Relaxed structures: F-43m BeTe(110) on R3m GeTe(11-20)

7 cells of BeTe(110) on 6 of GeTe(11-20), with [1-1-4] along [2-201]; the film is strained by +2.3% and −3.6% in the plane and +0.8% along its normal. The learned potential PET-MAD placed the film on the substrate, for up to three pairs of terminations. DFT then relaxed up to 6 Å on each side of the interface, with the rest of the substrate held and the rest of the film rigid, and the same atoms of each slab alone.

The interface (70 Be, 66 Ge and 136 Te atoms), relaxed in r2SCAN+rVV10:
272
Lattice="0.562 12.0039 0 -12.9585 0 0 0 0 56" pbc="T T F"
Te -8.854 2.761 6.934
Te -4.534 2.761 6.934
Te -0.215 2.761 6.934
Te -8.573 8.762 6.934
Te -4.253 8.762 6.934
Te 0.066 8.762 6.934
Ge -8.939 0.068 7.204
Ge -4.619 0.068 7.204
Ge -0.3 0.068 7.204
Ge -8.658 6.07 7.204
Ge -4.338 6.07 7.204
Ge -0.019 6.07 7.204
Ge -10.879 2.937 8.815
Ge -6.559 2.937 8.815
Ge -2.24 2.937 8.815
Ge -10.598 8.939 8.815
Ge -6.278 8.939 8.815
Ge -1.959 8.939 8.815
Te -10.875 5.783 9.008
Te -6.555 5.783 9.008
Te -2.236 5.783 9.008
Te -10.594 11.785 9.008
Te -6.274 11.785 9.008
Te -1.955 11.785 9.008
Te -8.817 2.795 11.201
Te -4.497 2.795 11.201
Te -0.178 2.795 11.201
Te -8.536 8.796 11.201
Te -4.216 8.796 11.201
Te 0.103 8.796 11.201
Ge -8.726 0.078 11.28
Ge -4.406 0.078 11.28
Ge -0.087 0.078 11.28
Ge -8.445 6.08 11.28
Ge -4.125 6.08 11.28
Ge 0.194 6.08 11.28
Ge -10.677 2.988 13.264
Ge -6.358 2.988 13.264
Ge -2.038 2.988 13.264
Te -10.825 5.795 13.264
Te -6.506 5.795 13.264
Te -2.186 5.795 13.264
Ge -10.396 8.99 13.264
Ge -6.077 8.99 13.264
Ge -1.757 8.99 13.264
Te -10.544 11.797 13.264
Te -6.225 11.797 13.264
Te -1.905 11.797 13.264
Te -8.806 2.794 15.353
Te -4.487 2.794 15.353
Te -0.167 2.794 15.353
Ge -8.377 5.989 15.353
Ge -4.057 5.989 15.353
Ge 0.262 5.989 15.353
Te -8.525 8.796 15.353
Te -4.206 8.796 15.353
Te 0.114 8.796 15.353
Ge -8.096 11.991 15.353
Ge -3.776 11.991 15.353
Ge 0.543 11.991 15.353
Ge -10.677 2.988 17.441
Ge -6.358 2.988 17.441
Ge -2.038 2.988 17.441
Te -10.825 5.795 17.441
Te -6.506 5.795 17.441
Te -2.186 5.795 17.441
Ge -10.396 8.99 17.441
Ge -6.077 8.99 17.441
Ge -1.757 8.99 17.441
Te -10.544 11.797 17.441
Te -6.225 11.797 17.441
Te -1.905 11.797 17.441
Te -8.806 2.794 19.529
Te -4.487 2.794 19.529
Te -0.167 2.794 19.529
Ge -8.377 5.989 19.529
Ge -4.057 5.989 19.529
Ge 0.262 5.989 19.529
Te -8.525 8.796 19.529
Te -4.206 8.796 19.529
Te 0.114 8.796 19.529
Ge -8.096 11.991 19.529
Ge -3.776 11.991 19.529
Ge 0.543 11.991 19.529
Ge -10.677 2.988 21.618
Ge -6.358 2.988 21.618
Ge -2.038 2.988 21.618
Te -10.825 5.795 21.618
Te -6.506 5.795 21.618
Te -2.186 5.795 21.618
Ge -10.396 8.99 21.618
Ge -6.077 8.99 21.618
Ge -1.757 8.99 21.618
Te -10.544 11.797 21.618
Te -6.225 11.797 21.618
Te -1.905 11.797 21.618
Ge -4.402 0.082 23.63
Ge -0.085 0.101 23.584
Ge -8.505 6.038 23.573
Ge -4.157 6.048 23.602
Ge 0.16 6.098 23.626
Te -8.526 8.813 23.613
Ge -8.655 0.029 23.689
Te -8.739 2.817 23.733
Te -4.434 2.782 23.659
Te -0.168 2.792 23.695
Te -4.245 8.77 23.695
Te 0.014 8.784 23.717
Ge -10.458 8.965 25.601
Ge -6.713 3.018 25.765
Te -6.684 5.819 25.787
Te -10.553 11.777 25.758
Ge -10.762 3.016 25.859
Te -10.93 5.834 25.917
Ge -6.38 9.008 25.892
Te -6.318 11.81 25.862
Te -2.323 5.699 25.96
Te -1.954 11.733 26.126
Ge -2.334 8.88 26.252
Ge -2.18 2.857 26.505
Te -8.698 8.87 27.61
Ge -8.929 0.182 27.654
Te -8.713 2.853 27.663
Ge -8.729 6.201 27.656
Ge -4.502 6.156 27.738
Ge 0.415 11.678 27.721
Te -4.552 8.882 27.937
Ge -0.245 5.788 27.951
Ge -4.314 0.267 28.249
Te 0.068 2.329 28.159
Te -0.587 8.43 28.348
Te -4.058 2.982 28.529
Te -2.38 11.333 30.633
Te -6.608 1.048 30.71
Be -12.588 2.604 30.749
Be -0.914 9.248 30.7
Be -3.276 4.024 30.758
Te -0.925 4.654 30.782
Te -4.479 6.154 30.784
Te -11.523 9.843 30.815
Te -10.197 2.908 30.857
Te -7.987 7.99 30.895
Be -8.898 0.973 31.326
Be -4.678 11.181 31.287
Be -6.745 6.059 31.383
Be -10.286 7.9 31.379
Te -0.137 1.131 32.72
Te -1.607 7.998 32.738
Be -2.484 0.649 32.756
Be -6.101 2.3 32.805
Te -3.742 2.748 32.781
Be -0.446 5.846 32.827
Be -3.955 7.483 32.801
Be -9.775 4.076 32.902
Te -7.383 4.418 32.919
Te -11.011 6.219 32.877
Be -7.62 9.241 32.934
Te -5.244 9.599 32.92
Be -11.269 11.014 32.882
Te -8.885 11.367 32.951
Be -12.626 2.369 34.809
Be -3.255 4.059 34.822
Te -0.897 4.518 34.837
Te -4.478 6.212 34.833
Be -1.164 9.234 34.823
Te -2.39 11.377 34.815
Be -8.95 0.69 34.912
Te -6.578 1.067 34.86
Te -10.25 2.785 34.892
Be -6.852 5.793 34.879
Be -10.512 7.536 34.88
Te -8.13 7.918 34.894
Te -11.76 9.671 34.863
Be -4.75 10.952 34.893
Be -2.489 0.657 36.861
Te -0.118 1.077 36.861
Be -6.111 2.372 36.861
Te -3.74 2.791 36.861
Be -9.733 4.086 36.861
Te -7.362 4.506 36.861
Be -0.396 5.801 36.861
Te -10.985 6.221 36.861
Be -4.019 7.516 36.861
Te -1.648 7.936 36.861
Be -7.641 9.231 36.861
Te -5.271 9.651 36.861
Be -11.263 10.946 36.861
Te -8.893 11.366 36.861
Be -8.968 0.657 38.872
Te -6.598 1.077 38.872
Be -12.59 2.372 38.872
Te -10.22 2.791 38.872
Be -3.253 4.086 38.872
Te -0.883 4.506 38.872
Be -6.876 5.801 38.872
Te -4.505 6.221 38.872
Be -10.498 7.516 38.872
Te -8.128 7.936 38.872
Be -1.161 9.231 38.872
Te -11.75 9.651 38.872
Be -4.784 10.946 38.872
Te -2.413 11.366 38.872
Be -2.489 0.657 40.883
Te -0.118 1.077 40.883
Be -6.111 2.372 40.883
Te -3.74 2.791 40.883
Be -9.733 4.086 40.883
Te -7.362 4.506 40.883
Be -0.396 5.801 40.883
Te -10.985 6.221 40.883
Be -4.019 7.516 40.883
Te -1.648 7.936 40.883
Be -7.641 9.231 40.883
Te -5.271 9.651 40.883
Be -11.263 10.946 40.883
Te -8.893 11.366 40.883
Be -8.968 0.657 42.895
Te -6.598 1.077 42.894
Be -12.59 2.372 42.895
Te -10.22 2.791 42.894
Be -3.253 4.086 42.895
Te -0.883 4.506 42.894
Be -6.876 5.801 42.895
Te -4.505 6.221 42.894
Be -10.498 7.516 42.895
Te -8.128 7.936 42.894
Be -1.161 9.231 42.895
Te -11.75 9.651 42.894
Be -4.784 10.946 42.895
Te -2.413 11.366 42.894
Be -2.488 0.667 44.876
Te -0.117 1.088 44.908
Be -6.11 2.382 44.876
Te -3.739 2.803 44.908
Be -9.733 4.096 44.876
Te -7.361 4.518 44.908
Be -0.396 5.811 44.876
Te -10.983 6.232 44.908
Be -4.018 7.526 44.876
Te -1.647 7.947 44.908
Be -7.64 9.241 44.876
Te -5.269 9.662 44.908
Be -11.263 10.956 44.876
Te -8.891 11.377 44.908
Te -6.6 1.081 46.879
Te -10.222 2.796 46.879
Te -0.886 4.51 46.879
Te -4.508 6.225 46.879
Te -8.13 7.94 46.879
Te -11.752 9.655 46.879
Te -2.416 11.37 46.879
Be -8.974 0.649 46.969
Be -12.596 2.364 46.969
Be -3.26 4.079 46.969
Be -6.882 5.793 46.969
Be -10.504 7.508 46.969
Be -1.168 9.223 46.969
Be -4.79 10.938 46.969
Be -2.321 1.043 48.424
Be -5.943 2.758 48.424
Be -9.565 4.473 48.424
Be -0.229 6.187 48.424
Be -3.851 7.902 48.424
Be -7.473 9.617 48.424
Be -11.095 11.332 48.424
Te -0.055 1.181 49.071
Te -3.678 2.896 49.071
Te -7.3 4.611 49.071
Te -10.922 6.325 49.071
Te -1.585 8.04 49.071
Te -5.208 9.755 49.071
Te -8.83 11.47 49.071

The strained slab of F-43m BeTe(110) alone (70 Be and 70 Te atoms), relaxed in r2SCAN+rVV10:
140
Lattice="0.562 12.0039 0 -12.9585 0 0 0 0 32" pbc="T T F"
Te -6.535 1.18 6.808
Te -10.157 2.895 6.808
Te -0.821 4.609 6.807
Te -4.442 6.324 6.808
Te -8.065 8.038 6.808
Te -11.688 9.754 6.808
Te -2.351 11.469 6.808
Be -8.802 1.041 7.455
Be -12.424 2.756 7.454
Be -3.088 4.47 7.455
Be -6.709 6.185 7.454
Be -10.332 7.9 7.454
Be -0.996 9.615 7.455
Be -4.618 11.331 7.454
Be -2.497 0.647 8.909
Be -6.119 2.363 8.909
Be -9.741 4.077 8.909
Be -0.404 5.792 8.909
Be -4.028 7.507 8.91
Be -7.649 9.221 8.91
Be -11.272 10.937 8.909
Te -0.121 1.079 8.998
Te -3.742 2.793 8.999
Te -7.365 4.508 8.998
Te -10.987 6.223 8.998
Te -1.65 7.937 8.998
Te -5.273 9.653 8.998
Te -8.896 11.368 8.998
Be -8.969 0.666 11.002
Te -6.597 1.085 10.969
Be -12.591 2.38 11.002
Te -10.219 2.799 10.971
Be -3.254 4.094 11.002
Te -0.883 4.514 10.971
Be -6.877 5.81 11.002
Te -4.505 6.228 10.971
Be -10.499 7.524 11.002
Te -8.127 7.944 10.971
Be -1.163 9.238 11.002
Te -11.75 9.659 10.97
Be -4.785 10.954 11.002
Te -2.413 11.373 10.971
Be -2.489 0.651 12.983
Te -0.119 1.071 12.983
Be -6.111 2.366 12.983
Te -3.741 2.786 12.983
Be -9.734 4.081 12.983
Te -7.363 4.501 12.983
Be -0.397 5.796 12.983
Te -10.986 6.216 12.983
Be -4.019 7.511 12.983
Te -1.649 7.931 12.983
Be -7.641 9.226 12.983
Te -5.271 9.645 12.983
Be -11.264 10.941 12.983
Te -8.893 11.36 12.983
Be -8.969 0.651 14.994
Te -6.598 1.071 14.994
Be -12.591 2.366 14.994
Te -10.22 2.786 14.994
Be -3.254 4.081 14.994
Te -0.884 4.501 14.994
Be -6.876 5.796 14.994
Te -4.506 6.216 14.994
Be -10.499 7.511 14.994
Te -8.128 7.931 14.994
Be -1.162 9.226 14.994
Te -11.751 9.645 14.994
Be -4.784 10.941 14.994
Te -2.414 11.36 14.994
Be -2.489 0.651 17.005
Te -0.119 1.071 17.005
Be -6.111 2.366 17.005
Te -3.741 2.786 17.005
Be -9.734 4.081 17.005
Te -7.363 4.501 17.005
Be -0.397 5.796 17.005
Te -10.986 6.216 17.005
Be -4.019 7.511 17.005
Te -1.649 7.931 17.005
Be -7.641 9.226 17.005
Te -5.271 9.645 17.005
Be -11.264 10.941 17.005
Te -8.893 11.36 17.005
Be -8.969 0.651 19.017
Te -6.598 1.071 19.016
Be -12.591 2.366 19.017
Te -10.22 2.786 19.016
Be -3.254 4.081 19.017
Te -0.884 4.501 19.016
Be -6.876 5.796 19.017
Te -4.506 6.216 19.016
Be -10.499 7.511 19.017
Te -8.128 7.931 19.016
Be -1.162 9.226 19.017
Te -11.751 9.645 19.016
Be -4.784 10.941 19.017
Te -2.414 11.36 19.016
Be -2.489 0.661 20.997
Te -0.118 1.083 21.03
Be -6.111 2.376 20.997
Te -3.74 2.797 21.03
Be -9.733 4.091 20.997
Te -7.362 4.512 21.03
Be -0.397 5.806 20.997
Te -10.984 6.227 21.03
Be -4.019 7.521 20.997
Te -1.648 7.942 21.03
Be -7.641 9.236 20.997
Te -5.27 9.657 21.03
Be -11.263 10.951 20.997
Te -8.892 11.372 21.03
Te -6.601 1.075 23.001
Te -10.223 2.79 23.001
Te -0.887 4.505 23.001
Te -4.509 6.22 23.001
Te -8.131 7.935 23.001
Te -11.753 9.649 23.001
Te -2.417 11.364 23.001
Be -8.975 0.643 23.091
Be -12.597 2.358 23.091
Be -3.261 4.073 23.091
Be -6.883 5.788 23.091
Be -10.505 7.503 23.091
Be -1.169 9.218 23.091
Be -4.791 10.932 23.091
Be -2.322 1.038 24.546
Be -5.944 2.752 24.546
Be -9.566 4.467 24.546
Be -0.23 6.182 24.546
Be -3.852 7.897 24.546
Be -7.474 9.612 24.546
Be -11.096 11.327 24.546
Te -0.056 1.176 25.193
Te -3.678 2.89 25.193
Te -7.3 4.605 25.193
Te -10.923 6.32 25.193
Te -1.586 8.035 25.193
Te -5.208 9.75 25.193
Te -8.83 11.465 25.193
